Relaxed structures: VPd5Au2

One point defect at a time was put into VPd5Au2: V vacancy; Pd-on-V antisite; H interstitial. The perfect cell has 32 atoms. Its lattice was held, and the atoms relaxed.

VPd5Au2 (I4/mmm), relaxed in r2SCAN:
{"group": "I4/mmm", "cell": {"a": 3.967, "c": 15.516}, "sites": [["Au", "4e", 0, 0, 0.2522], ["Pd", "2b", 0, 0, 0.5], ["Pd", "8g", 0, 0.5, 0.1159], ["V", "2a", 0, 0, 0]]}

A neutral V vacancy in VPd5Au2 (I4/mmm), 32-atom cell, relaxed in r2SCAN:
{"group": "C2/m", "cell": {"a": 11.221, "b": 11.221, "c": 8.249, "beta": 109.88}, "sites": [["Au", "4i", 0.1233, 0, 0.4978], ["Au", "4i", 0.1278, 0.5, 0.5055], ["Au", "8j", 0.1245, 0.2487, 0.498], ["Pd", "4g", 0, 0.2559, 0], ["Pd", "4i", 0.2444, 0.5, 0.0011], ["Pd", "8j", 0.066, 0.3753, 0.7645], ["Pd", "8j", 0.069, 0.1265, 0.7714], ["Pd", "8j", 0.1828, 0.1262, 0.2268], ["Pd", "8j", 0.1837, 0.375, 0.2366], ["V", "2b", 0, 0.5, 0], ["V", "4e", 0.25, 0.25, 0]]}

A neutral V vacancy in VPd5Au2 (I4/mmm), 32-atom cell, relaxed in PBEsol (doubtful: it relaxed to a cell whose proportions differ from the given one's by over 8%):
{"group": "C2/m", "cell": {"a": 11.129, "b": 11.129, "c": 8.185, "beta": 109.87}, "sites": [["Au", "4i", 0.1236, 0, 0.4982], ["Au", "4i", 0.1274, 0.5, 0.5046], ["Au", "8j", 0.1247, 0.2489, 0.4987], ["Pd", "4g", 0, 0.2552, 0], ["Pd", "4i", 0.2451, 0.5, 0.0011], ["Pd", "8j", 0.0659, 0.3751, 0.7639], ["Pd", "8j", 0.068, 0.1259, 0.7697], ["Pd", "8j", 0.1827, 0.1256, 0.2286], ["Pd", "8j", 0.184, 0.3748, 0.2372], ["V", "2b", 0, 0.5, 0], ["V", "4e", 0.25, 0.25, 0]]}

A neutral Pd-on-V antisite in VPd5Au2 (I4/mmm), 32-atom cell, relaxed in r2SCAN:
{"group": "C2/m", "cell": {"a": 11.221, "b": 11.221, "c": 8.249, "beta": 109.88}, "sites": [["Au", "4i", 0.1244, 0, 0.4992], ["Au", "4i", 0.1264, 0.5, 0.504], ["Au", "8j", 0.1244, 0.2497, 0.4975], ["Pd", "2a", 0, 0, 0], ["Pd", "4g", 0, 0.2549, 0], ["Pd", "4i", 0.2455, 0.5, 0.0009], ["Pd", "8j", 0.0657, 0.3759, 0.7661], ["Pd", "8j", 0.0698, 0.1289, 0.765], ["Pd", "8j", 0.1828, 0.3756, 0.235], ["Pd", "8j", 0.1873, 0.1288, 0.2337], ["V", "2b", 0, 0.5, 0], ["V", "4e", 0.25, 0.25, 0]]}

A neutral Pd-on-V antisite in VPd5Au2 (I4/mmm), 32-atom cell, relaxed in PBEsol (doubtful: it relaxed to a cell whose proportions differ from the given one's by over 8%):
{"group": "C2/m", "cell": {"a": 11.129, "b": 11.129, "c": 8.185, "beta": 109.87}, "sites": [["Au", "4i", 0.1246, 0, 0.4993], ["Au", "4i", 0.1261, 0.5, 0.5033], ["Au", "8j", 0.1245, 0.2499, 0.498], ["Pd", "2a", 0, 0, 0], ["Pd", "4g", 0, 0.2544, 0], ["Pd", "4i", 0.246, 0.5, 0.0008], ["Pd", "8j", 0.0657, 0.3756, 0.7652], ["Pd", "8j", 0.0688, 0.1283, 0.7636], ["Pd", "8j", 0.1832, 0.3754, 0.2358], ["Pd", "8j", 0.187, 0.1282, 0.2352], ["V", "2b", 0, 0.5, 0], ["V", "4e", 0.25, 0.25, 0]]}

A neutral H interstitial in VPd5Au2 (I4/mmm), 32-atom cell, spin-polarized, relaxed in r2SCAN:
33
Lattice="-7.9345 0 0 0 7.9345 0 1.9836 1.9836 -7.7578" pbc="T T T"
Pd -3.96 3.914 -7.754
Pd 0.004 3.902 -7.757
Pd -3.972 7.878 -7.757
H -0.02 7.855 -6.023
Pd -3.969 1.925 -5.93
Pd 0.002 1.932 -5.916
Pd -5.949 3.905 -5.93
Pd -1.982 3.91 -5.929
Pd -3.965 5.893 -5.929
Pd -0.002 5.879 -5.916
Pd -5.943 7.876 -5.916
Pd -1.995 7.872 -5.916
Au -5.944 1.931 -3.85
Au -1.989 1.931 -3.853
Au -3.966 3.908 -3.907
Au 0 3.908 -3.901
Au -5.944 5.885 -3.853
Au -3.967 7.874 -3.901
Au -1.99 5.885 -3.842
Au 0 7.875 -3.824
Pd -3.964 1.928 -1.831
Pd 0.002 1.933 -1.826
Pd -5.947 3.91 -1.831
Pd -1.986 3.901 -1.827
Pd -3.974 5.888 -1.827
Pd 0.004 5.884 -1.828
Pd -5.941 7.876 -1.826
Pd -1.991 7.879 -1.828
V -7.912 3.889 -0.008
V -3.987 3.887 -0.019
Pd -1.987 5.888 -0.037
V -7.916 7.893 -0.017
V -3.985 7.897 -0.008

A neutral H interstitial in VPd5Au2 (I4/mmm), 32-atom cell, spin-polarized, relaxed in PBEsol (doubtful):
33
Lattice="-7.8692 0 0 0 7.8692 0 1.9673 1.9673 -7.6975" pbc="T T T"
Pd -3.934 3.876 -7.694
Pd -3.935 1.908 -5.899
Pd 0.001 1.921 -5.89
Pd -5.902 3.874 -5.899
Pd -1.967 3.875 -5.899
Pd -3.934 5.843 -5.899
Pd 0 5.829 -5.89
Pd -5.889 7.811 -5.89
Pd -1.98 7.81 -5.89
H 0.003 7.813 -5.918
Au -3.934 3.875 -3.884
Au 0 3.875 -3.876
Au -3.935 7.809 -3.876
Au -5.896 1.913 -3.813
Au -1.973 1.913 -3.816
Au -5.897 5.837 -3.816
Au -1.973 5.837 -3.813
Au 0 7.809 -3.8
Pd -3.935 1.91 -1.798
Pd 0 1.916 -1.794
Pd -5.9 3.874 -1.798
Pd -1.971 3.871 -1.803
Pd -3.939 5.839 -1.803
Pd 0.004 5.833 -1.797
Pd -5.894 7.81 -1.794
Pd -1.977 7.813 -1.797
Pd -1.968 1.909 -0.003
V -7.849 3.855 -0.017
V -3.955 3.854 -0.022
Pd -5.9 5.841 -0.003
Pd -1.969 5.84 -0.034
V -7.848 7.831 -0.024
V -3.955 7.83 -0.017
